Relaxed structures from a DFT study of these cases:
- a 2-atom Cu cluster on Si(111), with one H on each top Si atom
- a single Cu adatom on Si(111), with one H on each top Si atom
- a 3-atom Cu cluster on Si(111), with one H on each top Si atom
- a 4-atom Cu cluster on Si(111), with one H on each top Si atom
- a 5-atom Cu cluster on Si(111), with one H on each top Si atom
- a 6-atom Cu cluster on Si(111), with one H on each top Si atom

They can include metastable forms and reference structures, such as a clean host or a free molecule. Learned potentials proposed many of the starting structures, and made any amorphous part.

A slab (Cu6H18Si54), relaxed in r2SCAN+rVV10 with the first 27 atoms held:
78
Lattice="11.531 0 0 -5.7655 9.9861 0 0 0 28.5" pbc="T T F"
H 1.922 1.11 2
H 5.766 1.11 2
H 9.609 1.11 2
H 0 4.438 2
H 3.844 4.438 2
H 7.687 4.438 2
H -1.922 7.767 2
H 1.922 7.767 2
H 5.766 7.767 2
Si 1.922 1.11 3.496
Si 5.766 1.11 3.496
Si 9.609 1.11 3.496
Si 0 4.438 3.496
Si 3.844 4.438 3.496
Si 7.687 4.438 3.496
Si -1.922 7.767 3.496
Si 1.922 7.767 3.496
Si 5.766 7.767 3.496
Si 0 0 4.28
Si 3.844 0 4.28
Si 7.687 0 4.28
Si -1.922 3.329 4.28
Si 1.922 3.329 4.28
Si 5.766 3.329 4.28
Si -3.844 6.657 4.28
Si 0 6.657 4.28
Si 3.844 6.657 4.28
Si 7.683 0 6.631
Si 11.51 0.013 6.625
Si -1.923 3.332 6.631
Si 1.921 3.324 6.622
Si 5.768 3.327 6.627
Si 0.02 6.645 6.639
Si -3.827 6.659 6.627
Si 3.849 6.661 6.621
Si -1.916 9.97 6.626
Si -0.003 2.232 7.424
Si 3.843 2.205 7.386
Si 7.687 2.219 7.422
Si -1.909 5.544 7.437
Si 1.951 5.533 7.413
Si 5.776 5.555 7.388
Si -3.865 8.888 7.378
Si 0.009 8.866 7.434
Si 3.832 8.873 7.419
Si 3.825 2.186 9.727
Si 5.783 5.576 9.73
Si -3.929 8.922 9.716
Si 7.677 2.225 9.777
Si -0.03 2.265 9.78
Si -1.936 5.553 9.806
Si 1.875 5.565 9.815
Si -0.017 8.887 9.802
Si 3.786 8.875 9.774
Si 3.877 4.415 10.405
Si -2.01 7.817 10.43
Si 1.883 1.137 10.521
Si 5.748 1.123 10.54
Si 9.599 1.11 10.533
Si 7.666 4.446 10.542
Si 5.718 7.783 10.52
Si -0.041 4.46 10.685
Si 1.875 7.782 10.665
H 1.92 1.106 12.017
H 5.717 1.147 12.036
H 9.6 1.105 12.029
H 4.046 4.317 11.988
H 7.626 4.459 12.037
H 5.761 7.77 12.016
H -2.305 7.981 12.009
H -0.436 3.806 12.225
H 2.256 8.354 12.204
Cu 2.608 5.074 12.262
Cu -0.958 7.149 12.365
Cu 0.245 5.125 12.818
Cu 1.402 7.12 12.787
Cu 1.895 5.508 14.505
Cu -0.158 6.692 14.586

A slab (Cu6H18Si54), relaxed in r2SCAN+rVV10 with the first 27 atoms held:
78
Lattice="11.531 0 0 -5.7655 9.9861 0 0 0 28.5" pbc="T T F"
H 1.922 1.11 2
H 5.766 1.11 2
H 9.609 1.11 2
H 0 4.438 2
H 3.844 4.438 2
H 7.687 4.438 2
H -1.922 7.767 2
H 1.922 7.767 2
H 5.766 7.767 2
Si 1.922 1.11 3.496
Si 5.766 1.11 3.496
Si 9.609 1.11 3.496
Si 0 4.438 3.496
Si 3.844 4.438 3.496
Si 7.687 4.438 3.496
Si -1.922 7.767 3.496
Si 1.922 7.767 3.496
Si 5.766 7.767 3.496
Si 0 0 4.28
Si 3.844 0 4.28
Si 7.687 0 4.28
Si -1.922 3.329 4.28
Si 1.922 3.329 4.28
Si 5.766 3.329 4.28
Si -3.844 6.657 4.28
Si 0 6.657 4.28
Si 3.844 6.657 4.28
Si 0.004 0.002 6.648
Si 3.814 0.002 6.611
Si 7.715 0.009 6.619
Si -1.915 3.316 6.63
Si 1.919 3.33 6.638
Si 5.766 3.329 6.643
Si 0.012 6.641 6.602
Si 3.85 6.661 6.641
Si 7.676 6.664 6.635
Si 0 8.882 7.265
Si 3.842 2.211 7.414
Si 7.69 2.22 7.429
Si -1.92 5.547 7.357
Si 1.93 5.552 7.424
Si 3.849 8.874 7.448
Si 0.004 2.223 7.45
Si 5.764 5.545 7.454
Si -3.845 8.871 7.455
Si -0.067 8.829 9.554
Si -1.83 5.614 9.68
Si 3.81 2.186 9.773
Si 7.712 2.199 9.794
Si 0.002 2.263 9.813
Si 1.847 5.595 9.786
Si 5.77 5.567 9.835
Si -3.81 8.849 9.821
Si 3.821 8.868 9.814
Si 5.756 1.046 10.416
Si 7.75 4.457 10.441
Si 3.817 4.421 10.479
Si 1.894 1.091 10.558
Si 9.636 1.104 10.562
Si 1.841 7.848 10.573
Si 5.764 7.789 10.586
Si 0.001 4.439 10.708
Si -1.882 7.792 10.673
Cu 0.138 9.063 11.882
H 5.764 0.793 11.992
H 7.87 4.496 12.034
Cu -2.123 5.223 12.016
H 1.934 1.12 12.053
H 9.608 1.116 12.058
H 3.766 4.192 12.063
H 5.783 7.788 12.08
Cu 2.525 5.269 12.272
H 3.063 6.84 12.482
Cu -1.068 7.259 12.765
Cu 1.5 7.287 12.779
Cu 0.107 5.192 12.888
H -1.438 5.759 13.505
H 1.387 5.797 13.682

A slab (Cu6H18Si54), relaxed in PBEsol with the first 27 atoms held:
78
Lattice="11.531 0 0 -5.7655 9.9861 0 0 0 28.5" pbc="T T F"
H 1.922 1.11 2
H 5.766 1.11 2
H 9.609 1.11 2
H 0 4.438 2
H 3.844 4.438 2
H 7.687 4.438 2
H -1.922 7.767 2
H 1.922 7.767 2
H 5.766 7.767 2
Si 1.922 1.11 3.496
Si 5.766 1.11 3.496
Si 9.609 1.11 3.496
Si 0 4.438 3.496
Si 3.844 4.438 3.496
Si 7.687 4.438 3.496
Si -1.922 7.767 3.496
Si 1.922 7.767 3.496
Si 5.766 7.767 3.496
Si 0 0 4.28
Si 3.844 0 4.28
Si 7.687 0 4.28
Si -1.922 3.329 4.28
Si 1.922 3.329 4.28
Si 5.766 3.329 4.28
Si -3.844 6.657 4.28
Si 0 6.657 4.28
Si 3.844 6.657 4.28
Si 0.006 0.001 6.627
Si 3.836 0.001 6.627
Si 7.69 0.001 6.598
Si -1.917 3.333 6.626
Si 1.922 3.329 6.638
Si 5.762 3.328 6.623
Si -3.842 6.659 6.633
Si -0.002 6.652 6.626
Si 3.842 6.654 6.624
Si -0.001 2.218 7.426
Si 3.845 2.218 7.425
Si 7.689 2.213 7.367
Si -1.924 5.549 7.423
Si 1.921 5.55 7.425
Si 5.766 5.547 7.403
Si -3.844 8.873 7.429
Si 0.007 8.881 7.363
Si 3.839 8.88 7.369
Si 7.69 2.215 9.697
Si 0.011 8.884 9.692
Si 3.84 8.881 9.7
Si -0.02 2.207 9.788
Si 3.87 2.208 9.786
Si -1.933 5.56 9.81
Si 1.923 5.577 9.785
Si 5.78 5.558 9.781
Si -3.844 8.859 9.816
Si 1.926 1.124 10.522
Si 5.798 1.095 10.509
Si 9.583 1.095 10.512
Si 0.014 4.433 10.522
Si 3.838 4.437 10.511
Si 1.923 7.803 10.51
Si 7.684 4.393 10.553
Si -1.87 7.799 10.558
Si 5.718 7.785 10.564
H 5.83 1.074 12.015
H 9.548 1.077 12.018
H 1.919 7.841 12.016
H 1.93 1.11 12.119
H 7.638 3.81 12.071
H -0.009 4.448 12.119
H 3.885 4.466 12.108
H -1.308 8.031 12.067
H 5.34 8.284 12.072
Cu -1.493 5.3 12.217
Cu 5.349 5.357 12.181
Cu -3.802 9.387 12.229
Cu 7.692 5.314 12.708
Cu -2.636 7.35 12.727
Cu 6.528 7.371 12.719

A slab (Cu6H18Si54), relaxed in rev-vdW-DF2 with the first 27 atoms held:
78
Lattice="11.531 0 0 -5.7655 9.9861 0 0 0 28.5" pbc="T T F"
H 1.922 1.11 2
H 5.766 1.11 2
H 9.609 1.11 2
H 0 4.438 2
H 3.844 4.438 2
H 7.687 4.438 2
H -1.922 7.767 2
H 1.922 7.767 2
H 5.766 7.767 2
Si 1.922 1.11 3.496
Si 5.766 1.11 3.496
Si 9.609 1.11 3.496
Si 0 4.438 3.496
Si 3.844 4.438 3.496
Si 7.687 4.438 3.496
Si -1.922 7.767 3.496
Si 1.922 7.767 3.496
Si 5.766 7.767 3.496
Si 0 0 4.28
Si 3.844 0 4.28
Si 7.687 0 4.28
Si -1.922 3.329 4.28
Si 1.922 3.329 4.28
Si 5.766 3.329 4.28
Si -3.844 6.657 4.28
Si 0 6.657 4.28
Si 3.844 6.657 4.28
Si 7.689 0.001 6.603
Si -1.917 3.338 6.638
Si 1.922 3.329 6.647
Si 5.762 3.336 6.636
Si -0.007 6.65 6.638
Si 3.848 6.651 6.636
Si -5.755 9.984 6.639
Si -1.932 9.984 6.638
Si -3.843 6.658 6.652
Si -0.003 2.217 7.44
Si 3.846 2.217 7.439
Si 7.688 2.212 7.38
Si 1.921 5.552 7.439
Si 0.008 8.882 7.377
Si 3.838 8.88 7.381
Si -1.926 5.55 7.466
Si 5.768 5.55 7.453
Si -3.843 8.872 7.468
Si 7.689 2.208 9.716
Si 0.015 8.886 9.711
Si 3.834 8.884 9.717
Si -0.019 2.208 9.81
Si 3.866 2.208 9.809
Si 1.921 5.574 9.808
Si -1.928 5.553 9.879
Si 5.771 5.554 9.86
Si -3.843 8.869 9.88
Si 5.794 1.095 10.543
Si 9.583 1.096 10.545
Si 1.923 7.8 10.544
Si 1.924 1.133 10.572
Si 0.02 4.428 10.571
Si 3.826 4.43 10.563
Si 7.683 4.38 10.588
Si -1.862 7.802 10.589
Si 5.711 7.796 10.595
H 5.83 1.073 12.049
H 1.92 7.842 12.049
H 9.545 1.075 12.051
H 7.651 3.8 12.082
H 3.807 4.42 12.144
H -1.317 8.052 12.077
H 5.288 8.23 12.085
H 1.925 1.19 12.152
H 0.061 4.407 12.152
Cu -1.447 5.271 12.409
Cu 5.297 5.324 12.375
Cu -3.805 9.441 12.42
Cu 7.691 5.293 12.818
Cu -2.626 7.358 12.833
Cu 6.508 7.376 12.826

A slab (Cu6H18Si54), relaxed in PBEsol with the first 27 atoms held:
78
Lattice="11.531 0 0 -5.7655 9.9861 0 0 0 28.5" pbc="T T F"
H 1.922 1.11 2
H 5.766 1.11 2
H 9.609 1.11 2
H 0 4.438 2
H 3.844 4.438 2
H 7.687 4.438 2
H -1.922 7.767 2
H 1.922 7.767 2
H 5.766 7.767 2
Si 1.922 1.11 3.496
Si 5.766 1.11 3.496
Si 9.609 1.11 3.496
Si 0 4.438 3.496
Si 3.844 4.438 3.496
Si 7.687 4.438 3.496
Si -1.922 7.767 3.496
Si 1.922 7.767 3.496
Si 5.766 7.767 3.496
Si 0 0 4.28
Si 3.844 0 4.28
Si 7.687 0 4.28
Si -1.922 3.329 4.28
Si 1.922 3.329 4.28
Si 5.766 3.329 4.28
Si -3.844 6.657 4.28
Si 0 6.657 4.28
Si 3.844 6.657 4.28
Si 7.682 0 6.628
Si 11.507 0.015 6.623
Si -1.924 3.333 6.628
Si 1.921 3.322 6.619
Si 5.768 3.326 6.624
Si 0.023 6.644 6.636
Si -3.824 6.659 6.625
Si 3.851 6.662 6.618
Si -1.915 9.967 6.624
Si -0.004 2.233 7.419
Si 3.843 2.204 7.378
Si 7.687 2.219 7.415
Si -1.906 5.544 7.433
Si 1.954 5.531 7.408
Si 5.777 5.555 7.381
Si -3.867 8.889 7.37
Si 0.01 8.864 7.43
Si 3.831 8.873 7.415
Si 3.824 2.183 9.716
Si 5.784 5.578 9.72
Si -3.944 8.931 9.705
Si 7.676 2.226 9.765
Si -0.035 2.271 9.774
Si -1.938 5.557 9.799
Si 1.872 5.566 9.808
Si -0.023 8.888 9.795
Si 3.777 8.875 9.769
Si 3.877 4.414 10.387
Si -2.025 7.825 10.406
Si 1.878 1.144 10.51
Si 5.748 1.125 10.527
Si 9.597 1.112 10.523
Si 7.666 4.445 10.53
Si 5.71 7.784 10.51
Si -0.044 4.465 10.681
Si 1.868 7.782 10.659
H 1.918 1.108 12.016
H 9.594 1.109 12.03
H 5.716 1.15 12.034
H 4.041 4.318 11.99
H 7.625 4.457 12.036
H 5.758 7.771 12.016
H -2.295 7.973 12.007
H -0.469 3.806 12.228
Cu 2.599 5.076 12.217
H 2.24 8.376 12.209
Cu -0.935 7.129 12.295
Cu 0.249 5.113 12.809
Cu 1.411 7.117 12.771
Cu 1.899 5.507 14.479
Cu -0.165 6.699 14.547

A slab (Cu6H18Si54), relaxed in rev-vdW-DF2 with the first 27 atoms held:
78
Lattice="11.531 0 0 -5.7655 9.9861 0 0 0 28.5" pbc="T T F"
H 1.922 1.11 2
H 5.766 1.11 2
H 9.609 1.11 2
H 0 4.438 2
H 3.844 4.438 2
H 7.687 4.438 2
H -1.922 7.767 2
H 1.922 7.767 2
H 5.766 7.767 2
Si 1.922 1.11 3.496
Si 5.766 1.11 3.496
Si 9.609 1.11 3.496
Si 0 4.438 3.496
Si 3.844 4.438 3.496
Si 7.687 4.438 3.496
Si -1.922 7.767 3.496
Si 1.922 7.767 3.496
Si 5.766 7.767 3.496
Si 0 0 4.28
Si 3.844 0 4.28
Si 7.687 0 4.28
Si -1.922 3.329 4.28
Si 1.922 3.329 4.28
Si 5.766 3.329 4.28
Si -3.844 6.657 4.28
Si 0 6.657 4.28
Si 3.844 6.657 4.28
Si 7.683 0 6.639
Si 11.511 0.013 6.633
Si -1.923 3.331 6.64
Si 1.921 3.327 6.631
Si 5.768 3.327 6.635
Si 0.02 6.645 6.648
Si -3.827 6.658 6.634
Si 3.847 6.66 6.629
Si -1.915 9.97 6.634
Si -0.002 2.231 7.439
Si 3.841 2.205 7.401
Si 7.686 2.219 7.438
Si 1.949 5.535 7.441
Si 5.775 5.555 7.403
Si -3.864 8.887 7.393
Si 3.833 8.872 7.435
Si -1.909 5.543 7.452
Si 0.009 8.866 7.451
Si 3.823 2.187 9.749
Si -3.92 8.917 9.736
Si 7.678 2.225 9.8
Si -0.027 2.259 9.804
Si -1.939 5.549 9.827
Si 5.781 5.577 9.752
Si -0.015 8.891 9.827
Si 3.792 8.874 9.798
Si 1.873 5.566 9.86
Si 3.874 4.417 10.441
Si -2 7.81 10.468
Si 1.887 1.131 10.553
Si 5.747 1.128 10.571
Si 9.599 1.109 10.566
Si 7.663 4.445 10.574
Si 5.725 7.783 10.553
Si -0.051 4.451 10.716
Si 1.88 7.792 10.699
H 4.087 4.293 12.023
H -2.336 8.001 12.044
H 1.925 1.098 12.059
H 9.598 1.104 12.072
H 5.713 1.156 12.077
H 7.623 4.458 12.079
H 5.77 7.771 12.059
H 2.226 8.395 12.237
H -0.489 3.814 12.255
Cu 2.648 5.054 12.376
Cu -0.99 7.177 12.483
Cu 0.242 5.115 12.882
Cu 1.413 7.125 12.858
Cu 1.908 5.494 14.623
Cu -0.172 6.695 14.703
